Relaxed structures: P3121 BeF2(10-10) on P3221 SiO2(10-11)

3 cells of BeF2(10-10) on 2 of SiO2(10-11), with [0001] along [1-210]; the film is strained by −1.1% and −4.3% in the plane and +2.1% along its normal. The learned potential PET-MAD placed the film on the substrate, for up to three pairs of terminations. DFT then relaxed up to 6 Å on each side of the interface, with the rest of the substrate held and the rest of the film rigid, and the same atoms of each slab alone.

The interface (Be45F90O72Si36), relaxed in r2SCAN+rVV10:
243
Lattice="4.874 0 0 0 13.6808 0 0 0 56" pbc="T T F"
O 4.256 2.595 7.404
O 1.819 9.435 7.404
Si 3.633 3.105 8.697
Si 1.196 9.945 8.697
O 3.651 4.836 8.896
O 1.214 11.677 8.896
O 2.072 2.795 9.085
O 4.509 9.635 9.085
Si 3.029 5.871 9.859
Si 0.592 12.712 9.859
O 1.151 0.482 9.955
O 3.588 7.322 9.955
Si 1.095 2.146 10.146
O 4.458 2.668 10.093
Si 3.532 8.986 10.146
O 2.021 9.509 10.093
O 1.733 5.514 10.702
O 4.17 12.354 10.702
O 1.631 2.411 11.653
O 4.068 9.251 11.653
Si 1.123 5.906 12.176
Si 3.56 12.747 12.176
O 3.544 0.659 12.279
O 4.487 5.304 12.271
O 1.107 7.499 12.279
O 2.05 12.145 12.271
Si 2.595 1.862 12.805
Si 0.158 8.702 12.805
O 2.075 5.252 13.291
O 4.512 12.092 13.291
O 3.544 3.045 13.35
O 1.107 9.886 13.35
Si 3.569 4.657 13.477
Si 1.132 11.497 13.477
O 1.675 1.264 13.987
O 4.112 8.105 13.987
O 4.112 5.041 14.945
O 1.675 11.881 14.945
Si 1.132 1.648 15.455
Si 3.569 8.488 15.455
O 1.107 3.26 15.582
O 3.544 10.1 15.582
O 4.529 1.033 15.65
O 2.092 7.874 15.65
Si 0.173 4.455 16.127
Si 2.61 11.295 16.127
O 2.092 1.036 16.603
O 4.529 7.876 16.603
O 1.107 5.65 16.672
O 3.544 12.49 16.672
Si 3.569 0.421 16.798
Si 1.132 7.262 16.798
O 4.112 3.869 17.308
O 1.675 10.709 17.308
O 4.112 0.805 18.267
O 1.675 7.645 18.267
Si 3.569 4.253 18.777
Si 1.132 11.093 18.777
O 3.544 5.864 18.903
O 1.107 12.705 18.903
O 2.092 3.638 18.972
O 4.529 10.478 18.972
Si 0.173 0.219 19.448
Si 2.61 7.059 19.448
O 4.529 3.641 19.925
O 2.092 10.481 19.925
O 1.107 1.414 19.993
O 3.544 8.255 19.993
Si 1.132 3.026 20.12
Si 3.569 9.866 20.12
O 1.675 6.474 20.63
O 4.112 13.314 20.63
O 1.675 3.41 21.588
O 4.112 10.25 21.588
Si 3.513 13.672 22.079
O 3.516 1.602 22.228
Si 1.304 6.854 22.167
O 1.131 8.454 22.257
O 2.023 13.085 22.275
O 4.78 6.162 22.515
Si 2.643 2.844 22.766
Si 0.147 9.627 22.764
O 4.451 12.983 23.186
O 3.626 4.011 23.273
O 2.349 6.349 23.31
O 1.102 10.81 23.281
Si 1.063 12.419 23.401
Si 3.744 5.579 23.586
O 3.993 9.057 23.881
O 1.793 2.371 24.052
O 1.526 12.752 24.899
O 4.247 5.776 25.139
Si 3.394 9.494 25.318
O 1.852 9.065 25.547
O 3.553 11.092 25.465
Si 1.454 2.783 25.576
O 3.752 0.011 25.757
O 4.777 2.446 25.786
O 1.579 4.417 25.77
Si 2.771 12.445 25.868
Si 0.518 5.522 26.245
O 4.253 8.717 26.44
Si 3.893 1.367 26.623
O 2.411 2.078 26.661
O 1.19 6.867 26.78
Si 0.948 8.494 26.773
F 2.208 12.269 27.333
F 4.778 4.892 27.666
O 4.582 0.99 27.968
O 1.241 9.184 28.172
Be 4.813 1.315 29.385
Be 0.144 4.5 29.445
Be 0.509 9.53 29.405
F 0.155 2.999 29.508
F 4.476 10.671 29.853
F 3.985 5.505 30.017
F 0.963 0.401 30.206
F 3.506 1.218 30.21
F 1.421 4.911 30.19
F 0.605 8.506 30.541
F 2.994 7.721 30.873
F 2.965 12.511 30.89
Be 3.51 11.088 31.042
F 2.295 10.114 31.061
F 2.998 3.324 31.318
Be 3.666 6.395 31.276
Be 1.892 8.654 31.4
Be 1.782 13.466 31.359
Be 3.316 1.84 31.562
Be 1.979 4.421 31.581
F 2.257 0.985 32.249
F 2.657 5.657 32.171
F 0.004 6.615 32.193
F 4.584 1.788 32.411
F 4.208 10.86 32.42
F 1.043 12.565 32.383
F 1.04 3.874 32.648
F 1.53 8.425 32.882
Be 0.084 11.859 33.347
Be 0.178 2.842 33.402
Be 0.368 7.514 33.399
F 3.915 3.74 33.938
F 4.079 8.392 33.913
F 3.991 12.917 33.921
F 0.788 2.052 34.567
F 0.788 6.612 34.567
F 0.788 11.172 34.567
F 3.083 1.284 35.077
F 3.083 5.844 35.077
F 3.083 10.404 35.077
Be 3.553 4.397 35.264
Be 3.553 8.958 35.264
Be 3.553 13.518 35.264
Be 1.91 2.116 35.624
Be 1.91 6.677 35.624
Be 1.91 11.237 35.624
F 2.374 3.567 35.806
F 2.374 8.127 35.806
F 2.374 12.687 35.806
F 4.674 4.331 36.324
F 4.674 8.891 36.324
F 4.674 13.451 36.324
F 1.437 1.562 36.977
F 1.437 6.122 36.977
F 1.437 10.683 36.977
Be 0.298 0.653 37.484
Be 0.298 5.213 37.484
Be 0.298 9.774 37.484
F 4.042 1.575 37.991
F 4.042 6.135 37.991
F 4.042 10.696 37.991
F 0.788 4.332 38.647
F 0.788 8.892 38.647
F 0.788 13.453 38.647
F 3.083 3.564 39.157
F 3.083 8.124 39.157
F 3.083 12.684 39.157
Be 3.553 2.117 39.344
Be 3.553 6.677 39.344
Be 3.553 11.238 39.344
Be 1.91 4.396 39.705
Be 1.91 8.957 39.705
Be 1.91 13.517 39.705
F 2.374 1.286 39.886
F 2.374 5.847 39.886
F 2.374 10.407 39.886
F 4.674 2.051 40.404
F 4.674 6.611 40.404
F 4.674 11.171 40.404
F 1.437 3.842 41.057
F 1.437 8.403 41.057
F 1.437 12.963 41.057
Be 0.298 2.933 41.564
Be 0.298 7.494 41.564
Be 0.298 12.054 41.564
F 4.042 3.855 42.071
F 4.042 8.416 42.071
F 4.042 12.976 42.071
F 0.788 2.052 42.727
F 0.788 6.612 42.727
F 0.788 11.172 42.727
F 3.083 1.284 43.237
F 3.083 5.844 43.237
F 3.083 10.404 43.237
Be 3.579 4.399 43.427
Be 3.579 8.959 43.427
Be 3.579 13.52 43.427
Be 1.904 2.127 43.786
Be 1.904 6.687 43.786
Be 1.904 11.247 43.786
F 2.406 3.566 43.983
F 2.406 8.127 43.983
F 2.406 12.687 43.983
F 4.736 4.294 44.451
F 4.736 8.854 44.451
F 4.736 13.414 44.451
F 1.346 1.632 45.134
F 1.346 6.193 45.134
F 1.346 10.753 45.134
Be 0.339 0.586 45.648
Be 0.339 5.147 45.648
Be 0.339 9.707 45.648
F 3.962 1.173 46.305
F 3.962 5.733 46.305
F 3.962 10.293 46.305
F 1.072 4.279 46.714
F 1.072 8.839 46.714
F 1.072 13.399 46.714
F 3.058 3.062 47.58
F 3.058 7.622 47.58
F 3.058 12.182 47.58
Be 2.197 4.238 47.68
Be 2.197 8.798 47.68
Be 2.197 13.358 47.68
Be 3.877 1.753 47.795
Be 3.877 6.313 47.795
Be 3.877 10.873 47.795
F 0.305 1.919 48.398
F 0.305 6.479 48.398
F 0.305 11.039 48.398
F 2.806 0.772 48.471
F 2.806 5.332 48.471
F 2.806 9.893 48.471
